Relaxed structures from a DFT study of these cases:
- (cyclopentadienyl)tris(dimethylamido)hafnium adsorbed on a full inhibitor layer of pyrrole (bound by pyrrole → C4H4N* + ½ H2; 4.0 per nm²) on bare Cu(111)
- the reaction HfCp(NMe2)3 → C11H22HfN3* + H* (by C-H scission; HfCp(NMe2)3 = (cyclopentadienyl)tris(dimethylamido)hafnium) at a full inhibitor layer of pyrrole (bound by pyrrole → C4H4N* + ½ H2; 4.0 per nm²) on bare Cu(111)
- the reaction HfCp(NMe2)3 → Hf(C5H5)(NMe2)2* + NMe2* (HfCp(NMe2)3 = (cyclopentadienyl)tris(dimethylamido)hafnium) at a full inhibitor layer of pyrrole (bound by pyrrole → C4H4N* + ½ H2; 4.0 per nm²) on bare Cu(111)
- the reaction [C4H4N]* + HfCp(NMe2)3 → NMe2* + [C4H4N]Hf(C5H5)(NMe2)2* (HfCp(NMe2)3 = (cyclopentadienyl)tris(dimethylamido)hafnium) at a full inhibitor layer of pyrrole (bound by pyrrole → C4H4N* + ½ H2; 4.0 per nm²) on bare Cu(111)
- (cyclopentadienyl)tris(dimethylamido)hafnium adsorbed on a full inhibitor layer of pyrrole (bound by pyrrole → C4H4N* + ½ H2; 4.0 per nm²), less one molecule per cell, on bare Cu(111)
- the reaction HfCp(NMe2)3 → C11H22HfN3* + H* (by C-H scission; HfCp(NMe2)3 = (cyclopentadienyl)tris(dimethylamido)hafnium) at a full inhibitor layer of pyrrole (bound by pyrrole → C4H4N* + ½ H2; 4.0 per nm²), less one molecule per cell, on bare Cu(111)
- the reaction [C4H4N]* + HfCp(NMe2)3 → NMe2* + [C4H4N]Hf(C5H5)(NMe2)2* (HfCp(NMe2)3 = (cyclopentadienyl)tris(dimethylamido)hafnium) at a full inhibitor layer of pyrrole (bound by pyrrole → C4H4N* + ½ H2; 4.0 per nm²), less one molecule per cell, on bare Cu(111)
- the reaction HfCp(NMe2)3 → Hf(C5H5)(NMe2)2* + NMe2* (HfCp(NMe2)3 = (cyclopentadienyl)tris(dimethylamido)hafnium) at a full inhibitor layer of pyrrole (bound by pyrrole → C4H4N* + ½ H2; 4.0 per nm²), less one molecule per cell, on bare Cu(111)

They can include metastable forms and reference structures, such as a clean host or a free molecule. Learned potentials proposed many of the starting structures, and made any amorphous part.

A slab (C24Cu108H24N6), relaxed in r2SCAN+rVV10 with the first 54 atoms held:
162
Lattice="13.0813 0 0 -6.5407 11.3288 0 0 0 25" pbc="T T F"
Cu 2.907 0 6
Cu 7.267 0 6
Cu 11.628 0 6
Cu 0.727 1.259 6
Cu 5.087 1.259 6
Cu 9.448 1.259 6
Cu -1.454 2.518 6
Cu 2.907 2.518 6
Cu 7.267 2.518 6
Cu 0.727 3.776 6
Cu 5.087 3.776 6
Cu 9.448 3.776 6
Cu -1.454 5.035 6
Cu 2.907 5.035 6
Cu 7.267 5.035 6
Cu -3.634 6.294 6
Cu 0.727 6.294 6
Cu 5.087 6.294 6
Cu -1.454 7.553 6
Cu 2.907 7.553 6
Cu 7.267 7.553 6
Cu -3.634 8.811 6
Cu 0.727 8.811 6
Cu 5.087 8.811 6
Cu -5.814 10.07 6
Cu -1.453 10.07 6
Cu 2.907 10.07 6
Cu 1.454 0 8.056
Cu 5.814 0 8.056
Cu 10.174 0 8.056
Cu -0.727 1.259 8.056
Cu 3.634 1.259 8.056
Cu 7.994 1.259 8.056
Cu 1.454 2.518 8.056
Cu 5.814 2.518 8.056
Cu 10.174 2.518 8.056
Cu -0.727 3.776 8.056
Cu 3.634 3.776 8.056
Cu 7.994 3.776 8.056
Cu -2.907 5.035 8.056
Cu 1.454 5.035 8.056
Cu 5.814 5.035 8.056
Cu -0.727 6.294 8.056
Cu 3.634 6.294 8.056
Cu 7.994 6.294 8.056
Cu -2.907 7.553 8.056
Cu 1.454 7.553 8.056
Cu 5.814 7.553 8.056
Cu -5.087 8.811 8.056
Cu -0.727 8.811 8.056
Cu 3.634 8.811 8.056
Cu -2.907 10.07 8.056
Cu 1.454 10.07 8.056
Cu 5.814 10.07 8.056
Cu -2.169 11.309 10.049
Cu 13.06 0.017 10.123
Cu 2.179 1.24 10.097
Cu 6.558 1.23 10.074
Cu 10.879 1.244 10.143
Cu -0.011 2.492 10.095
Cu 4.334 2.486 10.125
Cu 8.708 2.506 10.113
Cu 2.191 3.72 10.105
Cu 6.531 3.751 10.065
Cu 10.889 3.76 10.115
Cu 0.007 5.038 10.124
Cu 4.36 5.005 10.085
Cu 8.713 5.049 10.115
Cu -2.205 6.263 10.123
Cu 2.186 6.279 10.106
Cu 6.519 6.276 10.068
Cu 0.028 7.534 10.078
Cu 8.711 7.535 10.095
Cu -2.195 8.777 10.084
Cu 2.201 8.824 10.129
Cu 6.499 8.799 10.075
Cu -4.369 10.022 10.074
Cu 0.012 10.091 10.084
Cu 4.343 10.069 10.138
Cu 8.71 0.024 10.216
Cu 4.319 7.558 10.164
Cu 5.116 1.13 12.05
Cu -1.383 7.526 12.05
Cu 0.704 8.883 12.029
Cu 7.284 10.03 12.036
Cu -3.578 11.214 12.024
Cu -1.369 2.539 12.132
Cu 7.198 2.492 12.09
Cu 0.756 3.766 12.075
Cu 9.363 3.872 12.106
Cu 2.94 4.926 12.076
Cu 7.181 5.018 12.086
Cu 5.051 6.243 12.103
Cu 7.203 7.509 12.052
Cu -1.458 10.009 12.057
Cu 11.641 0 12.17
Cu 0.79 1.231 12.174
Cu 9.441 1.367 12.243
Cu 5.074 3.725 12.175
Cu -1.43 5.032 12.167
Cu 0.754 6.239 12.208
Cu 5.104 8.743 12.214
Cu -3.658 8.766 12.196
Cu 2.861 10.084 12.207
Cu -3.622 6.321 12.255
Cu 2.863 7.534 12.266
Cu 2.993 2.379 12.361
N 1.816 1.643 13.911
N 1.845 6.863 13.897
N -3.829 7.51 13.907
Cu 5.718 2.252 13.98
N 9.893 2.35 13.983
N 4.689 10.633 13.955
C 11.243 2.536 14.247
C 9.289 3.569 14.247
H 0.202 8.218 14.186
H -4.422 10.853 14.237
H 8.211 3.634 14.328
H 7.226 6.898 14.3
H 6.492 9.547 14.333
H 11.885 1.674 14.381
H -1.879 8.281 14.371
C 5.409 9.533 14.367
C 3.39 10.427 14.395
H 2.69 11.254 14.388
H 1.384 3.67 14.453
H 3.33 5.418 14.463
C 1.761 0.462 14.648
C 0.76 7.383 14.592
C -1.607 3.855 14.702
C 10.237 4.504 14.71
C 8.098 7.427 14.673
C -2.892 8.14 14.716
C 1.382 2.636 14.77
C 2.433 5.952 14.754
H 0.46 11.035 15.013
H -0.674 4.258 15.063
H -3.055 5.501 15.065
C 4.596 8.671 15.121
C 3.326 9.247 15.153
H -2.25 11.211 15.152
C 6.42 0.56 15.333
C 5.006 0.653 15.392
H 4.909 7.76 15.608
H 2.459 8.868 15.671
C 6.906 1.804 15.792
C 0.667 6.809 15.844
C 1.286 0.712 15.916
C 4.725 1.953 15.879
H 7.935 2.093 15.936
C 1.743 5.899 15.948
C 8.301 7.991 15.914
C -3.445 8.452 15.941
C 1.051 2.105 15.997
H 3.755 2.385 16.08
N 5.881 2.656 16.124
H -0.074 7.039 16.595
H 7.578 8.041 16.714
H -5.392 11.306 16.694
H 1.993 5.279 16.796
H -2.939 8.942 16.76
H 0.685 2.654 16.851

A slab (C31Cu108H43HfN8), relaxed in r2SCAN+rVV10 with the first 54 atoms held:
191
Lattice="13.0813 0 0 -6.5407 11.3288 0 0 0 27.5" pbc="T T F"
Cu 2.907 0 6
Cu 7.267 0 6
Cu 11.628 0 6
Cu 0.727 1.259 6
Cu 5.087 1.259 6
Cu 9.448 1.259 6
Cu -1.454 2.518 6
Cu 2.907 2.518 6
Cu 7.267 2.518 6
Cu 0.727 3.776 6
Cu 5.087 3.776 6
Cu 9.448 3.776 6
Cu -1.454 5.035 6
Cu 2.907 5.035 6
Cu 7.267 5.035 6
Cu -3.634 6.294 6
Cu 0.727 6.294 6
Cu 5.087 6.294 6
Cu -1.454 7.553 6
Cu 2.907 7.553 6
Cu 7.267 7.553 6
Cu -3.634 8.811 6
Cu 0.727 8.811 6
Cu 5.087 8.811 6
Cu -5.814 10.07 6
Cu -1.453 10.07 6
Cu 2.907 10.07 6
Cu 1.454 0 8.055
Cu 5.814 0 8.055
Cu 10.174 0 8.055
Cu -0.727 1.259 8.055
Cu 3.634 1.259 8.055
Cu 7.994 1.259 8.055
Cu 1.454 2.518 8.055
Cu 5.814 2.518 8.055
Cu 10.174 2.518 8.055
Cu -0.727 3.776 8.055
Cu 3.634 3.776 8.055
Cu 7.994 3.776 8.055
Cu -2.907 5.035 8.055
Cu 1.454 5.035 8.055
Cu 5.814 5.035 8.055
Cu -0.727 6.294 8.055
Cu 3.634 6.294 8.055
Cu 7.994 6.294 8.055
Cu -2.907 7.553 8.055
Cu 1.454 7.553 8.055
Cu 5.814 7.553 8.055
Cu -5.087 8.811 8.055
Cu -0.727 8.811 8.055
Cu 3.634 8.811 8.055
Cu -2.907 10.07 8.055
Cu 1.454 10.07 8.055
Cu 5.814 10.07 8.055
Cu 2.184 1.241 10.077
Cu 6.529 1.227 10.098
Cu -0.009 2.506 10.085
Cu 4.361 2.485 10.106
Cu 8.729 2.495 10.104
Cu 10.89 3.745 10.131
Cu 2.169 3.766 10.073
Cu 6.517 3.767 10.056
Cu -0.015 5.037 10.137
Cu 4.339 5.03 10.065
Cu 8.707 5.023 10.088
Cu -2.204 6.259 10.105
Cu 2.146 6.291 10.129
Cu 6.528 6.304 10.089
Cu 0.002 7.528 10.094
Cu 8.706 7.534 10.083
Cu 4.345 7.557 10.104
Cu -2.165 8.812 10.081
Cu 2.18 8.819 10.108
Cu 6.545 8.776 10.117
Cu 4.364 10.05 10.141
Cu -4.359 10.064 10.067
Cu -0.006 10.075 10.121
Cu -2.161 11.313 10.144
Cu 6.506 11.317 10.109
Cu 8.736 0.012 10.153
Cu 10.903 1.225 10.16
Cu 7.198 2.542 12.031
Cu -3.633 8.812 12.046
Cu 0.772 1.226 12.107
Cu -1.347 2.494 12.141
Cu 2.88 2.512 12.108
Cu 0.759 3.756 12.105
Cu 5.037 3.78 12.111
Cu 9.347 3.841 12.13
Cu 2.9 5.002 12.096
Cu 7.18 5 12.061
Cu 5.036 6.239 12.089
Cu -1.501 7.514 12.06
Cu 2.898 7.53 12.148
Cu 0.699 8.786 12.076
Cu -5.762 10.054 12.071
Cu -3.647 11.319 12.124
Cu 7.313 0.034 12.153
Cu 5.036 1.287 12.219
Cu 9.466 1.32 12.246
Cu -1.486 5.003 12.184
Cu 9.429 6.298 12.151
Cu 7.286 7.479 12.206
Cu 5.154 8.701 12.159
Cu -1.488 9.993 12.223
Cu 2.883 10.035 12.156
Cu 0.694 6.284 12.262
Cu 5.131 11.263 12.251
N 7.827 7.076 14.047
N 6.944 0.055 14.131
N 9.898 2.161 14.056
N 4.721 10.493 14.089
C 11.249 2.381 14.248
N 0.585 6.368 14.184
C -0.244 10.18 14.249
C 5.965 1.021 14.272
C 9.292 3.386 14.25
H -3.955 8.737 14.327
C 5.384 9.298 14.279
C 3.381 10.221 14.305
H 11.9 1.529 14.387
H 6.247 2.051 14.438
H 8.22 3.453 14.381
H 0.312 9.255 14.363
H 6.463 9.276 14.372
H 2.672 11.031 14.416
C 4.699 0.442 14.469
C -1.627 10.358 14.451
C -1.581 3.735 14.564
C 10.246 4.381 14.564
H 2.43 5.394 14.608
H 6.609 5.401 14.573
H -1.302 7.312 14.558
C 4.481 8.273 14.624
C 3.201 8.866 14.648
H 3.798 0.95 14.787
H 5.102 3.715 14.821
C -4.401 7.864 14.785
H -2.315 9.603 14.794
H 1.039 2.137 14.855
H -0.636 4.166 14.867
H -3.048 5.394 14.874
C 7.332 6.131 14.915
H 4.745 7.267 14.914
H -4.83 11.125 14.858
C 1.536 5.839 15.02
C -0.409 6.872 14.987
H 2.287 8.386 14.973
H 3.403 3.375 15.157
C 4.325 3.749 15.61
H 4.183 4.816 15.848
C 1.081 2.127 15.963
C -4.804 11.171 15.968
C 8.732 7.429 16.095
C 7.866 6.315 16.178
H 0.07 1.888 16.328
H 1.321 3.147 16.274
C 1.159 6.009 16.341
C -0.093 6.673 16.319
H -4.068 10.446 16.316
H -5.799 10.848 16.312
N 2.065 1.174 16.422
H 6.749 3.441 16.688
N 4.69 2.981 16.771
H -3.777 7.868 16.898
H 6.375 0.709 17.077
H 7.66 5.724 17.056
H -0.337 10.278 17.065
H 1.722 5.706 17.212
H -0.696 6.958 17.168
C 5.894 3.496 17.382
H 5.786 4.55 17.683
C -0.525 11.186 17.657
Hf 3.489 1.689 17.801
H -2.283 9.249 18.012
N -1.937 11.324 17.959
H 6.167 2.916 18.269
H 0.935 3.443 18.614
C -2.434 10.144 18.634
H 0.083 11.106 18.571
H -3.506 10.224 18.839
C 1.773 3.011 19.141
H 3.3 4.632 19.071
C 3.014 3.639 19.387
H -1.919 9.962 19.591
H 1.017 0.988 19.693
C 1.816 1.715 19.715
C 3.828 2.732 20.105
C 3.084 1.545 20.311
H 4.837 2.913 20.443
H 3.433 0.664 20.828

A slab (C31Cu108H43HfN8), relaxed in r2SCAN+rVV10 with the first 54 atoms held:
191
Lattice="13.0813 0 0 -6.5407 11.3288 0 0 0 27.5" pbc="T T F"
Cu 2.907 0 6
Cu 7.267 0 6
Cu 11.628 0 6
Cu 0.727 1.259 6
Cu 5.087 1.259 6
Cu 9.448 1.259 6
Cu -1.454 2.518 6
Cu 2.907 2.518 6
Cu 7.267 2.518 6
Cu 0.727 3.776 6
Cu 5.087 3.776 6
Cu 9.448 3.776 6
Cu -1.454 5.035 6
Cu 2.907 5.035 6
Cu 7.267 5.035 6
Cu -3.634 6.294 6
Cu 0.727 6.294 6
Cu 5.087 6.294 6
Cu -1.454 7.553 6
Cu 2.907 7.553 6
Cu 7.267 7.553 6
Cu -3.634 8.811 6
Cu 0.727 8.811 6
Cu 5.087 8.811 6
Cu -5.814 10.07 6
Cu -1.453 10.07 6
Cu 2.907 10.07 6
Cu 1.454 0 8.055
Cu 5.814 0 8.055
Cu 10.174 0 8.055
Cu -0.727 1.259 8.055
Cu 3.634 1.259 8.055
Cu 7.994 1.259 8.055
Cu 1.454 2.518 8.055
Cu 5.814 2.518 8.055
Cu 10.174 2.518 8.055
Cu -0.727 3.776 8.055
Cu 3.634 3.776 8.055
Cu 7.994 3.776 8.055
Cu -2.907 5.035 8.055
Cu 1.454 5.035 8.055
Cu 5.814 5.035 8.055
Cu -0.727 6.294 8.055
Cu 3.634 6.294 8.055
Cu 7.994 6.294 8.055
Cu -2.907 7.553 8.055
Cu 1.454 7.553 8.055
Cu 5.814 7.553 8.055
Cu -5.087 8.811 8.055
Cu -0.727 8.811 8.055
Cu 3.634 8.811 8.055
Cu -2.907 10.07 8.055
Cu 1.454 10.07 8.055
Cu 5.814 10.07 8.055
Cu 2.183 1.244 10.077
Cu 6.528 1.223 10.103
Cu -0.012 2.509 10.086
Cu 4.359 2.483 10.106
Cu 8.727 2.494 10.106
Cu 10.888 3.746 10.133
Cu 2.166 3.768 10.074
Cu 6.517 3.76 10.053
Cu -0.019 5.04 10.139
Cu 4.338 5.03 10.064
Cu 8.711 5.026 10.095
Cu -2.217 6.26 10.127
Cu 2.146 6.293 10.131
Cu 6.529 6.305 10.083
Cu -0.001 7.525 10.097
Cu 8.715 7.532 10.082
Cu 4.343 7.558 10.103
Cu -2.16 8.815 10.081
Cu 2.18 8.819 10.109
Cu 6.546 8.778 10.114
Cu 4.365 10.049 10.144
Cu -4.36 10.069 10.062
Cu -0.005 10.075 10.124
Cu -2.161 11.315 10.147
Cu 6.507 11.319 10.109
Cu 8.738 0.011 10.155
Cu 10.903 1.225 10.163
Cu 7.194 2.534 12.036
Cu 7.172 4.989 12.042
Cu -3.626 8.835 12.03
Cu 0.77 1.231 12.106
Cu -1.348 2.496 12.144
Cu 2.875 2.518 12.109
Cu 0.754 3.761 12.107
Cu 5.033 3.78 12.107
Cu 9.346 3.834 12.132
Cu 2.902 5.004 12.094
Cu 5.042 6.239 12.085
Cu -1.505 7.522 12.069
Cu 0.698 8.781 12.077
Cu -5.759 10.057 12.071
Cu -3.65 11.327 12.123
Cu 7.323 0.022 12.154
Cu 5.028 1.294 12.229
Cu 9.472 1.316 12.25
Cu -1.495 5.011 12.185
Cu 9.406 6.301 12.221
Cu 2.9 7.531 12.152
Cu 7.298 7.503 12.182
Cu 5.16 8.692 12.158
Cu -1.483 10.009 12.233
Cu 2.889 10.032 12.162
Cu 0.692 6.283 12.266
Cu 5.139 11.256 12.257
N 8.049 6.95 13.951
N 6.984 0.065 14.14
N 9.919 2.166 14.053
N 4.774 10.471 14.105
N 0.651 6.347 14.191
C 6.065 1.088 14.264
C 11.272 2.376 14.255
C 9.32 3.391 14.267
H -3.638 8.517 14.322
C 5.402 9.252 14.279
C -0.275 10.23 14.266
C 3.425 10.233 14.304
H 11.918 1.518 14.381
H 6.406 2.104 14.411
H 8.248 3.461 14.392
H 6.646 5.394 14.403
H 6.479 9.197 14.389
H 0.227 9.277 14.393
H 2.737 11.06 14.424
C 4.764 0.589 14.453
C -1.645 10.494 14.454
C -1.556 3.721 14.606
C 10.276 4.371 14.614
H 2.507 5.367 14.56
H -1.213 7.307 14.624
C 4.464 8.248 14.591
C 3.199 8.877 14.613
H -4.784 11.183 14.742
H 3.891 1.142 14.773
H 1.076 2.222 14.835
C 7.355 6.11 14.802
C -4.26 7.754 14.767
H -2.384 9.798 14.811
H -0.609 4.146 14.91
H -3.012 5.382 14.935
H 4.693 7.231 14.874
H 2.27 8.422 14.928
C 1.633 5.829 14.998
C -0.305 6.873 15.026
H 5.25 3.736 15.061
H 3.52 3.433 15.25
C 4.409 3.787 15.777
C 1.113 2.162 15.942
C -4.802 11.2 15.854
H 4.265 4.856 16.007
C 7.685 6.375 16.113
C 8.629 7.429 16.092
H -5.818 10.894 16.148
H -4.101 10.444 16.209
H 0.097 1.923 16.292
H 1.367 3.165 16.296
C 1.314 6.026 16.33
C 0.066 6.697 16.347
N 2.08 1.176 16.363
H -3.975 7.892 16.942
N 4.66 3.008 16.962
H 7.294 5.875 16.985
H -0.255 10.382 17.012
H 6.724 3.443 17.067
H 6.376 0.811 17.181
H 1.913 5.738 17.181
H -0.498 7.004 17.216
C 5.813 3.5 17.683
H -2.187 9.199 17.741
C -0.513 11.227 17.667
Hf 3.435 1.624 17.828
N -1.943 11.283 17.905
H 5.688 4.552 17.988
C -2.42 10.023 18.434
H 5.998 2.91 18.585
H 1.07 3.647 18.634
H -3.505 10.034 18.576
H 0.051 11.093 18.602
C 1.752 3.003 19.17
H 0.634 1.08 19.279
H -1.956 9.771 19.4
C 1.52 1.649 19.515
H 3.499 4.332 19.545
C 3.03 3.366 19.655
C 2.658 1.175 20.204
C 3.593 2.237 20.291
H 2.794 0.181 20.603
H 4.564 2.186 20.762

A slab (C31Cu108H43HfN8), relaxed in r2SCAN+rVV10 with the first 54 atoms held:
191
Lattice="13.0813 0 0 -6.5407 11.3288 0 0 0 27.5" pbc="T T F"
Cu 2.907 0 6
Cu 7.267 0 6
Cu 11.628 0 6
Cu 0.727 1.259 6
Cu 5.087 1.259 6
Cu 9.448 1.259 6
Cu -1.454 2.518 6
Cu 2.907 2.518 6
Cu 7.267 2.518 6
Cu 0.727 3.776 6
Cu 5.087 3.776 6
Cu 9.448 3.776 6
Cu -1.454 5.035 6
Cu 2.907 5.035 6
Cu 7.267 5.035 6
Cu -3.634 6.294 6
Cu 0.727 6.294 6
Cu 5.087 6.294 6
Cu -1.454 7.553 6
Cu 2.907 7.553 6
Cu 7.267 7.553 6
Cu -3.634 8.811 6
Cu 0.727 8.811 6
Cu 5.087 8.811 6
Cu -5.814 10.07 6
Cu -1.453 10.07 6
Cu 2.907 10.07 6
Cu 1.454 0 8.055
Cu 5.814 0 8.055
Cu 10.174 0 8.055
Cu -0.727 1.259 8.055
Cu 3.634 1.259 8.055
Cu 7.994 1.259 8.055
Cu 1.454 2.518 8.055
Cu 5.814 2.518 8.055
Cu 10.174 2.518 8.055
Cu -0.727 3.776 8.055
Cu 3.634 3.776 8.055
Cu 7.994 3.776 8.055
Cu -2.907 5.035 8.055
Cu 1.454 5.035 8.055
Cu 5.814 5.035 8.055
Cu -0.727 6.294 8.055
Cu 3.634 6.294 8.055
Cu 7.994 6.294 8.055
Cu -2.907 7.553 8.055
Cu 1.454 7.553 8.055
Cu 5.814 7.553 8.055
Cu -5.087 8.811 8.055
Cu -0.727 8.811 8.055
Cu 3.634 8.811 8.055
Cu -2.907 10.07 8.055
Cu 1.454 10.07 8.055
Cu 5.814 10.07 8.055
Cu 2.181 1.241 10.048
Cu 6.53 1.227 10.1
Cu -0.009 2.495 10.095
Cu 4.348 2.485 10.11
Cu 8.73 2.496 10.1
Cu 10.889 3.745 10.127
Cu 2.175 3.75 10.076
Cu 6.52 3.773 10.057
Cu -0.009 5.048 10.116
Cu 4.341 5.031 10.058
Cu 8.708 5.019 10.092
Cu -2.202 6.274 10.086
Cu 2.14 6.285 10.125
Cu 6.532 6.303 10.1
Cu 0.004 7.527 10.105
Cu 8.698 7.539 10.091
Cu 4.344 7.554 10.098
Cu -2.166 8.815 10.083
Cu 2.181 8.821 10.109
Cu 6.541 8.771 10.119
Cu -4.356 10.073 10.074
Cu -0.006 10.075 10.127
Cu 4.357 10.051 10.133
Cu 6.513 11.317 10.116
Cu 8.726 0.013 10.168
Cu 10.903 1.224 10.157
Cu -2.173 11.316 10.167
Cu 7.208 2.548 12.024
Cu 0.76 1.222 12.132
Cu 0.729 3.785 12.064
Cu 5.036 3.782 12.101
Cu 9.37 3.838 12.144
Cu -1.477 5.023 12.127
Cu 2.902 4.996 12.091
Cu 7.196 5.002 12.077
Cu 5.032 6.242 12.085
Cu -3.629 6.291 12.121
Cu -1.492 7.522 12.068
Cu 2.894 7.518 12.125
Cu 5.13 8.701 12.149
Cu -3.629 8.811 12.059
Cu 0.709 8.778 12.08
Cu -5.764 10.023 12.067
Cu 7.286 0.027 12.193
Cu 5.063 1.303 12.205
Cu 9.461 1.317 12.226
Cu -1.365 2.507 12.158
Cu 2.873 2.508 12.156
Cu 7.299 7.475 12.249
Cu -1.485 10.003 12.229
Cu 2.868 10.037 12.169
Cu -3.653 11.318 12.165
Cu 5.133 11.257 12.23
Cu 0.702 6.278 12.322
H 2.149 1.26 13.121
N 9.892 2.156 14.029
N 4.68 10.455 14.027
N 7.659 6.978 14.125
N 6.853 0.025 14.169
C 11.218 2.389 14.344
C 9.236 3.341 14.299
H 8.154 3.374 14.337
N 0.613 6.388 14.268
H 6.318 9.096 14.322
C 5.244 9.224 14.307
C -0.396 10.183 14.317
C 5.948 1.039 14.39
H 11.892 1.543 14.404
H 1.879 3.676 14.383
H 0.113 9.228 14.38
C 3.341 10.337 14.356
H 2.707 11.209 14.396
H 6.284 2.065 14.466
H 6.147 5.517 14.498
H -3.82 8.315 14.531
H -1.398 7.027 14.609
C -1.743 10.445 14.626
C 4.678 0.527 14.679
H 2.623 5.856 14.715
C -1.694 3.698 14.838
C 10.126 4.306 14.804
H 3.8 1.094 14.934
C 6.955 6.105 14.918
C 8.58 7.583 14.943
C 4.283 8.354 14.851
C 3.075 9.063 14.883
H -2.489 9.721 14.912
H -5.924 11.28 14.994
H 4.016 3.793 15.125
H 9.859 5.295 15.146
C 1.655 6.124 15.118
C -0.437 6.793 15.051
H 0.708 2.457 15.177
C 1.66 2.979 15.19
H -0.784 4.159 15.194
H 4.478 7.356 15.211
H 2.133 8.714 15.277
H 2.167 0.012 15.831
C -5.418 10.994 15.925
H -5.375 9.899 15.98
C 3.742 3.509 16.147
N 2.484 2.761 16.152
C 7.412 6.164 16.224
C 8.458 7.116 16.242
C 1.28 6.368 16.431
C -0.07 6.797 16.387
H 11.562 0.067 16.454
H 4.535 2.894 16.573
H 3.625 4.416 16.747
N 0.48 0.244 17.102
H 7.043 5.589 17.06
H -4.019 7.404 17.089
H -0.699 7.069 17.222
H 1.917 6.305 17.302
H 5.653 9.994 17.318
C 5.668 11.09 17.284
H -1.962 10.011 17.374
H -3.708 9.776 17.586
Hf 1.874 1.448 17.84
H 0.717 4.409 18.018
C -2.821 10.239 18.021
H 5.592 0.829 18.057
H 11.792 0.145 18.214
N 3.541 0.344 18.166
H -1.062 2.488 18.541
C 4.733 0.95 18.731
C 0.857 3.586 18.706
H 4.592 2.022 18.899
C -0.082 2.574 18.986
H -2.636 9.766 18.996
C 2.029 3.315 19.461
H 2.928 3.916 19.472
H 5 0.495 19.696
C 0.506 1.665 19.902
C 1.809 2.133 20.208
H 0.047 0.772 20.298
H 2.511 1.662 20.88
